Relaxed structures: amorphous Fe59B28Y13

A learned potential made each cell by melting and quenching, and DFT then relaxed it at 0 K.

A cell of the glass, with its volume free (B27Fe58Y13), relaxed in r2SCAN:
98
Lattice="10.6773 0 0 0 10.6773 0 0 0 10.6773" pbc="T T T"
Fe 1.362 0.025 0.156
Y 6.497 2.273 0.197
Fe 0.184 6.715 0.217
B 3.279 3.321 0.339
Y 8.301 5.245 0.371
B 3.416 10.085 0.385
Fe 0.142 4.093 0.812
Fe 6.874 7.821 1.147
Fe 1.609 2.256 1.188
Fe 4.882 6.452 1.227
Fe 0.052 8.83 1.192
Fe 4.836 4.092 1.331
B 9.039 7.526 1.463
B 2.863 0.557 1.581
B 3.839 2.219 1.664
Y 8.486 10.224 1.727
Fe 9.697 2.242 2.196
Y 2.558 8.244 2.29
Y 5.168 10.42 2.361
Fe 0.834 0.317 2.551
Y 2.308 4.702 2.57
Fe 10.516 6.543 2.582
B 5.148 2.449 2.789
Fe 6.649 4.063 3.015
Fe 9.392 4.414 2.977
Fe 7.982 6.522 2.959
Fe 7.208 1.799 3.215
Fe 2.954 1.661 3.425
Fe 0.651 2.396 3.955
Y 5.188 6.358 3.967
Fe 9.45 0.729 4.223
B 1.121 6.506 4.33
Fe 4.434 3.587 4.385
B 7.919 4.956 4.516
Y 0.078 8.937 4.53
Fe 3.138 9.905 4.538
B 1.382 0.467 4.632
Fe 9.433 6.396 4.75
Fe 9.012 2.961 4.83
B 2.369 3.382 4.755
Fe 0.438 4.577 4.936
Y 7.44 8.758 4.87
Fe 4.958 1.34 5.092
Fe 7.297 0.924 5.37
Fe 2.381 7.725 5.465
B 4.314 8.494 5.451
Fe 6.673 3.514 5.576
Fe 2.708 5.249 5.575
Fe 2.599 1.621 5.714
B 1.312 3.075 6.119
B 9.014 10.526 6.107
Fe 7.188 6.039 6.205
B 3.973 6.918 6.237
Fe 0.101 1.049 6.379
Fe 9.099 4.71 6.431
Fe 0.439 6.66 6.356
Fe 5.006 10.062 6.605
Fe 2.142 10.156 6.648
B 9.029 6.879 6.75
Fe 5.734 7.723 6.671
B 10.427 3.17 6.783
Fe 4.954 5.21 6.761
Fe 4.264 3.024 6.951
B 3.81 0.977 7.178
Fe 8.588 2.086 7.17
Fe 7.319 10.116 7.345
B 2.63 6.375 7.356
Fe 9.673 8.854 7.413
Fe 6.104 1.594 7.497
Fe 0.973 4.813 7.568
B 9.328 0.233 7.786
B 3.134 4.69 7.752
Fe 6.936 3.917 7.987
Fe 1.393 8.055 7.978
Fe 3.736 8.163 7.96
B 8.196 5.707 8.058
Fe 7.693 7.763 8.084
B 5.799 8.776 8.414
Fe 0.563 10.291 8.516
Y 1.852 2.405 8.643
Fe 9.398 4.022 8.569
Fe 10.014 6.585 8.611
B 4.417 1.595 8.696
Fe 3.179 10.367 8.862
Fe 4.474 3.623 9.253
Y 5.767 6.237 9.257
Fe 8.045 10.334 9.492
Fe 5.53 10.545 9.469
B 0.105 4.98 9.647
B 0.097 8.425 9.579
B 6.751 8.699 9.897
Y 2.619 5.752 10.013
Y 9.767 1.775 10.053
Fe 8.802 8.18 10.211
Fe 2.16 8.56 10.157
B 10.039 9.901 10.217
Fe 3.708 1.388 10.536
Fe 4.628 8.497 10.466

A cell of the glass, with its volume free (B29Fe60Y13), relaxed in r2SCAN:
102
Lattice="10.8352 0 0 0 10.8352 0 0 0 10.8352" pbc="T T T"
Fe 0.953 3.251 0.008
B 10.425 6.812 0.174
B 2.724 2.247 0.322
Fe 10.021 8.857 0.353
B 7.975 9.059 0.516
Fe 3.445 0.349 0.865
Fe 4.99 8.57 0.888
Fe 0.733 0.819 1.011
B 3.051 9.111 0.952
B 2.573 6.084 1.249
Fe 4.696 5.935 1.313
Fe 6.905 7.211 1.311
Fe 9.069 0.11 1.43
Fe 7.942 2.551 1.371
Fe 1.284 7.731 1.366
Fe 2.549 4.128 1.519
Fe 0.492 5.21 1.606
Y 5.025 3.002 1.681
Fe 10.359 2.659 2.009
Fe 9.402 6.824 2
Fe 7.148 5.031 2.207
B 8.739 8.788 2.16
Fe 6.843 9.469 2.244
Fe 2.152 1.999 2.33
Fe 3.45 7.665 2.524
Fe 2.212 10.148 2.55
Fe 10.773 9.244 2.633
Fe 4.693 10.083 2.796
Fe 6.705 0.873 2.902
B 3.381 5.482 2.931
B 3.639 0.898 2.974
B 5.523 8.048 2.964
B 8.749 1.498 3.092
Fe 9.368 4.589 3.177
Fe 0.453 6.642 3.429
B 1.767 8.337 3.486
Fe 10.795 0.753 3.624
Fe 5.446 6.111 3.676
Fe 7.546 7.481 3.716
Fe 8.606 10.183 3.734
Fe 7.368 3.197 3.883
B 9.537 8.16 3.903
Y 1.359 3.925 4.239
B 7.522 5.345 4.247
B 1.216 9.869 4.269
Fe 2.198 0.934 4.52
Fe 2.542 6.584 4.473
B 7.801 1.156 4.642
B 10.328 9.705 4.728
Fe 9.522 2.605 4.774
Fe 9.502 6.239 4.923
Y 5.012 1.819 5.132
Fe 0.663 8.143 5.225
Y 3.598 9.008 5.213
B 0.28 1.633 5.602
B 0.988 6.217 5.711
Y 6.652 9.707 5.746
Fe 9.377 0.301 5.823
Fe 7.028 6.509 5.913
Fe 8.226 4.369 6.016
Fe 9.172 8.445 6.049
Fe 0.923 10.58 6.194
Y 4.186 5.368 6.306
B 2.95 0.63 6.507
Fe 7.745 1.962 6.528
Fe 1.887 2.34 6.518
B 10.607 6.889 6.682
B 8.947 6.42 6.986
Fe 10.019 1.973 7.393
Fe 4.031 2.286 7.608
Fe 6.212 3.616 7.582
Fe 4.321 10.542 7.632
Y 0.18 4.558 7.695
Y 1.939 7.956 7.849
Fe 7.487 7.771 7.875
B 8.465 3.431 8.045
Fe 6.259 1.046 8.062
Fe 4.964 7.947 8.267
Fe 7.795 5.375 8.356
B 6.097 9.786 8.454
B 8.277 1.771 8.59
Y 8.93 10.068 8.602
Fe 10.045 7.087 8.746
Y 1.487 0.997 8.88
B 5.389 2.598 9.247
B 6.472 6.64 9.262
Fe 3.964 1.382 9.746
Fe 7.187 3.032 9.748
Y 3.676 4.51 9.665
Fe 3.89 9.694 9.8
Fe 6.509 8.617 10.005
B 0.757 7.749 10.115
Fe 9.624 1.74 10.198
Fe 1.221 5.768 10.274
Fe 8.376 7.195 10.314
B 5.22 6.906 10.38
Fe 3.133 7.403 10.545
Fe 1.433 9.592 10.597
B 10.441 10.733 10.563
Y 9.293 4.542 10.667
Fe 6.47 5.092 10.659
Y 6.402 0.436 10.822

A cell of the glass, with its volume free (B27Fe58Y13), relaxed in r2SCAN:
98
Lattice="10.6952 0 0 0 10.6952 0 0 0 10.6952" pbc="T T T"
Fe 0.786 7.086 0.163
Fe 1.28 9.575 0.275
B 8.238 4.052 0.435
Fe 3.655 3.921 0.461
Y 7.023 6.471 0.704
Fe 4.443 1.695 0.817
B 2.718 5.716 0.827
B 2.451 0.662 0.896
Y 6.37 10.087 0.873
Fe 6.301 3.425 1.238
Fe 9.91 5.394 1.157
Y 9.486 8.933 1.406
B 1.208 5.557 1.674
Y 1.401 2.801 1.809
Fe 4.755 5.465 1.831
Y 8.78 1.552 1.948
Y 3.491 8.08 1.931
B 5.86 1.63 2.354
Fe 8.19 4.408 2.515
Fe 1.648 10.33 2.499
B 8.997 6.482 2.601
Fe 4.125 0.333 2.732
Fe 0.578 7.395 2.725
Fe 2.764 5.036 2.921
Fe 4.434 3.065 3.005
B 6.142 4.527 3.14
Fe 7.295 7.653 3.053
B 6.481 0.485 3.421
Fe 7.989 9.754 3.779
Fe 7.03 2.678 3.859
Fe 5.189 6.89 3.921
B 1.747 8.645 3.858
B 4.548 4.929 4.014
Y 10.615 4.974 4.046
B 3.164 9.673 4.05
Fe 9.348 7.587 4.245
Fe 5.452 9.382 4.194
Fe 10.605 9.821 4.207
Y 2.256 1.365 4.676
Fe 7.593 5.262 4.713
B 5.752 3.917 4.782
Fe 5.178 1.484 4.89
Fe 2.819 5.685 5.154
Fe 3.37 7.951 5.227
Y 9.718 1.96 5.343
B 1.865 9.558 5.346
Fe 7.309 0.538 5.427
Fe 7.235 7.595 5.361
Fe 3.9 3.504 5.536
Fe 0.72 7.707 5.538
Fe 1.536 3.75 5.843
B 5.271 8.007 5.914
Fe 5.345 5.679 6.002
Fe 9.053 9.268 5.976
Fe 3.91 10.123 6.143
B 1.041 5.74 6.44
Fe 9.493 6.324 6.426
Fe 0.454 10.56 6.643
B 5.697 0.552 6.734
B 2.327 6.903 6.71
B 7.371 5.927 6.801
Y 6.919 3.201 7.024
Fe 6.702 9.386 7.042
B 6.235 7.246 7.196
Fe 2.166 8.839 7.325
Fe 1.628 2.006 7.429
B 7.968 7.527 7.424
Fe 4.139 1.647 7.473
Fe 8.47 0.423 7.551
Fe 0.242 4.267 7.717
Fe 4.206 7.441 7.759
Y 3.318 4.546 8.089
Fe 9.989 2.045 8.313
Fe 1.17 6.585 8.368
Fe 4.663 9.795 8.415
Fe 6.038 5.694 8.622
Y 10.112 8.789 8.648
Fe 2.325 0.047 8.672
Fe 6.409 0.775 8.699
B 7.605 9.795 9.025
Y 9.007 5.592 9.077
Fe 6.599 8.077 9.118
B 1.029 2.978 9.162
B 4.452 0.939 9.447
Fe 5.327 2.806 9.544
Fe 2.68 8.32 9.57
Fe 7.874 2.396 9.785
Fe 2.749 2.111 9.894
B 6.92 4.228 9.941
B 2.475 6.31 9.882
Fe 8.898 0.358 9.952
B 4.753 8.384 10.026
Fe 0.537 1.05 10.196
Fe 1.18 4.736 10.201
Fe 4.357 6.457 10.269
B 5.351 4.726 10.403
Fe 10.062 3.249 10.457
Fe 3.689 10.182 10.627

A cell of the glass, with its volume free (B29Fe60Y13), relaxed in r2SCAN:
102
Lattice="10.7574 0 0 0 10.7574 0 0 0 10.7574" pbc="T T T"
Fe 2.069 2.406 0.041
B 3.952 0.477 0.138
B 4.878 8.152 0.059
Fe 8.328 5.463 0.207
Fe 10.637 9.8 0.224
Fe 10.133 3.897 0.684
Fe 2.096 10.511 0.743
B 1.425 4.375 0.806
Fe 5.698 1.024 1.062
Fe 6.174 3.83 1.12
B 8.04 7.2 1.291
Fe 6.415 8.437 1.368
Fe 8.035 1.95 1.502
B 8.28 4.121 1.618
Y 3.864 5.943 1.653
Fe 4.152 9.367 1.738
Fe 9.323 8.806 1.829
B 0.827 9.195 1.974
B 8.749 0.069 2.083
Y 3.502 2.569 2.262
Fe 6.813 5.838 2.382
Y 0.305 1.074 2.528
B 9.516 3.304 2.558
Fe 0.853 3.916 2.689
Fe 6.835 10.425 2.652
B 2.18 9.935 2.762
B 5.397 7.604 2.854
Y 9.83 6.051 3.116
Fe 6.165 2.001 3.211
Fe 7.718 3.853 3.483
Fe 7.542 7.829 3.545
Fe 3.975 0.092 3.616
Fe 5.35 4.256 3.715
Fe 8.459 1.446 3.788
Fe 0.334 8.779 3.939
Fe 8.979 9.802 3.913
Fe 2.678 4.937 4.187
Y 2.957 7.931 4.217
Fe 5.572 9.079 4.175
B 5.87 0.325 4.528
Fe 9.96 3.179 4.501
Fe 5.226 6.474 4.53
B 0.694 4.428 4.639
B 7.025 5.426 4.686
Fe 1.783 10.466 4.884
Fe 4.899 2.128 5.09
B 8.894 8.044 5.181
Fe 10.609 0.951 5.409
B 8.714 0.242 5.474
Y 2.217 2.502 5.561
Fe 0.998 6.006 5.713
Fe 7.642 3.515 5.785
B 10.351 7.369 5.806
Fe 7.207 9.633 5.848
B 8.903 1.918 5.88
Fe 4.35 4.365 5.905
Fe 7.02 7.22 5.946
B 5.217 8.191 5.941
Fe 6.949 1.275 5.961
Fe 8.839 5.736 5.955
B 2.982 5.987 5.973
Fe 10.21 9.525 6.115
Y 4.293 10.606 6.646
Fe 6.317 5.168 6.891
Fe 4.484 6.707 7.048
Y 10.433 3.65 7.148
Fe 1.066 0.339 7.403
Fe 8.806 8.1 7.373
Y 2.032 8.298 7.434
Fe 8.873 0.255 7.515
Fe 5.469 2.489 7.541
B 7.95 4.148 7.714
B 6.717 0.441 7.781
Fe 2.106 5.423 7.855
Fe 10.569 6.55 7.875
Fe 4.28 4.428 8.296
Fe 2.318 2.889 8.449
Fe 8.005 6.069 8.445
Fe 7.772 2.206 8.474
Y 6.159 8.534 8.499
B 5.667 5.911 8.738
Fe 10.303 9.377 8.711
Fe 2.855 0.705 9.116
Fe 5.412 0.674 9.343
B 8.912 4.113 9.32
Fe 6.611 4.107 9.358
Fe 0.645 4.479 9.545
Fe 3.939 6.796 9.517
B 1.369 10.031 9.492
B 9.778 5.7 9.584
Y 10.469 1.591 9.719
Fe 3.44 9.29 9.904
Fe 8.927 7.688 10.13
Fe 4.501 2.714 10.154
Fe 2.838 4.655 10.182
B 4.92 4.935 10.23
B 6.714 2.186 10.433
Y 7.898 10.44 10.382
Y 1.051 7.236 10.629
B 8.107 3.283 10.651
Fe 6.281 6.488 10.658
B 5.272 9.889 10.749
